Relaxed structures: Ge0.9375Sn0.0625/AlAs on Ge(110)

Each layer is strained to the substrate's lattice, and an alloy is one quasirandom cell.

A superlattice of the two layers (Al32As32Ge60Sn4), relaxed in r2SCAN:
128
Lattice="7.9903 0 0 0 11.3 0 0 0 32.2873" pbc="T T T"
Ge 1.996 4.258 0.947
Ge 5.999 9.908 0.947
Ge 5.996 4.266 0.989
Ge 0.013 5.669 1.022
Ge 1.994 9.9 0.996
Ge 0.003 0.02 1.09
Ge 3.994 0.004 1.07
Ge 3.984 5.659 1.058
Ge 5.994 8.497 2.931
Ge 0.021 1.542 3.028
Ge 3.978 1.539 2.984
Ge 5.985 2.922 3.033
Ge 2.008 2.959 3.001
Ge 0.022 7.133 2.97
Ge 3.979 7.133 3.018
Ge 2.002 8.584 3.058
Ge 7.988 5.668 4.925
Ge 3.917 0.217 5.024
Ge 2.016 4.305 5.047
Sn 5.978 9.994 5.037
Ge 0.087 0.178 5.059
Ge 5.975 4.299 5.053
Ge 3.997 5.752 5.057
Ge 2.024 10.018 5.059
Ge 0.017 1.527 7.1
Ge 3.982 1.533 7.091
Ge 5.996 2.93 7.098
Ge 1.998 2.952 7.107
Sn 0.015 7.131 7.061
Ge 3.974 7.141 7.1
Ge 2.082 8.663 7.094
Ge 5.902 8.584 7.185
Ge 0.004 0.104 9.112
Ge 3.994 0.127 9.12
Ge 2.013 4.306 9.138
Ge 5.978 4.311 9.138
Ge 3.977 5.735 9.111
Ge 2.015 10.004 9.138
Ge 5.978 10.001 9.146
Ge 0.016 5.663 9.178
Ge 0.016 1.527 11.122
Ge 3.981 1.526 11.117
Ge 2.014 2.931 11.141
Ge 5.977 2.908 11.15
Ge 0.018 7.13 11.11
Ge 3.982 7.134 11.118
Ge 5.994 8.504 11.076
Ge 2.003 8.58 11.149
Ge 3.918 0.214 13.15
Ge 7.986 5.7 13.078
Ge 0.087 0.188 13.163
Ge 2.011 4.331 13.162
Ge 5.977 4.323 13.155
Ge 3.997 5.774 13.165
Ge 2.02 10.023 13.158
Sn 5.983 9.996 13.193
Ge 5.994 2.856 15.141
Ge 2.071 8.585 15.145
Ge 0.019 1.465 15.239
Ge 3.976 1.468 15.242
Ge 1.996 2.893 15.174
Sn 0.023 7.034 15.285
Ge 3.961 7.067 15.257
Ge 5.907 8.496 15.288
Al 3.979 5.598 17.241
Al 0.001 11.27 17.215
Al 3.99 11.296 17.24
As 2.02 4.137 17.306
As 5.965 4.146 17.259
As 2.011 9.857 17.254
As 5.976 9.864 17.314
Al 0.008 5.503 17.373
Al 1.999 8.384 19.241
As 3.997 1.306 19.306
As 7.984 1.311 19.273
Al 2.004 2.699 19.284
Al 5.982 2.717 19.261
As 3.995 6.974 19.271
As 7.987 6.979 19.319
Al 5.988 8.388 19.278
As 1.994 4.15 21.263
As 5.993 4.151 21.254
Al 3.993 5.563 21.273
Al 7.989 5.566 21.306
As 1.993 9.791 21.255
As 5.994 9.792 21.281
Al 3.994 11.196 21.294
Al 7.988 11.207 21.277
As 0 1.323 23.276
As 3.994 1.322 23.283
Al 1.997 2.737 23.266
Al 5.991 2.737 23.261
As 0 6.972 23.301
As 3.993 6.969 23.279
Al 1.996 8.385 23.266
Al 5.992 8.381 23.277
As 1.998 4.145 25.268
As 5.991 4.144 25.267
Al 0 5.556 25.291
Al 3.994 5.559 25.282
As 1.997 9.798 25.267
As 5.992 9.8 25.267
Al 0 11.213 25.282
Al 3.994 11.213 25.285
As 0.001 1.324 27.289
As 3.994 1.323 27.289
Al 1.998 2.735 27.267
Al 5.992 2.735 27.27
As 0.001 6.971 27.286
As 3.994 6.97 27.288
Al 1.998 8.386 27.269
Al 5.992 8.382 27.258
As 5.993 9.798 29.241
As 1.999 4.141 29.264
As 5.992 4.14 29.27
Al 0 5.548 29.279
Al 3.995 5.553 29.292
As 1.998 9.796 29.267
Al -0.001 11.204 29.29
Al 3.996 11.203 29.286
As 4 1.341 31.281
As 7.987 1.343 31.289
Al 1.999 2.76 31.289
Al 5.993 2.776 31.31
As 3.998 7.008 31.279
As 7.989 7.008 31.25
Al 1.997 8.43 31.302
Al 5.995 8.437 31.268
